Relaxed crystal structures

As4O6 (Cmcm), relaxed in r2SCAN+rVV10:
{"group": "Cmcm", "cell": {"a": 14.711, "b": 22.283, "c": 7.729}, "sites": [["As", "8f", 0, 0.8876, 0.0397], ["As", "8g", 0.1103, 0.9902, 0.25], ["As", "16h", 0.2616, 0.8626, 0.0416], ["As", "8g", 0.1422, 0.764, 0.25], ["As", "8g", 0.3619, 0.7562, 0.25], ["O", "4c", 0, 0.0254, 0.25], ["O", "4c", 0, 0.8525, 0.25], ["O", "16h", 0.0931, 0.9388, 0.0734], ["O", "8g", 0.2655, 0.898, 0.25], ["O", "8g", 0.2494, 0.7247, 0.25], ["O", "16h", 0.1647, 0.8147, 0.073], ["O", "16h", 0.3506, 0.8085, 0.0744]]}

As4O6 (P63/mmc), relaxed in r2SCAN+rVV10:
{"group": "P6_3/mmc", "cell": {"a": 7.709, "c": 14.064}, "sites": [["As", "4f", "1/3", "2/3", 0.9141], ["As", "12k", 0.194, 0.388, 0.1027], ["O", "12k", 0.4508, 0.9016, 0.1356], ["O", "12k", 0.215, 0.43, 0.9764]]}

N2O3 (P-421m), relaxed in r2SCAN+rVV10:
{"group": "P-42_1m", "cell": {"a": 6.692, "c": 4.054}, "sites": [["N", "4e", 0.1241, 0.6241, 0.0837], ["O", "2c", 0, 0.5, 0.3088], ["O", "4e", 0.2271, 0.7271, 0.2381]]}
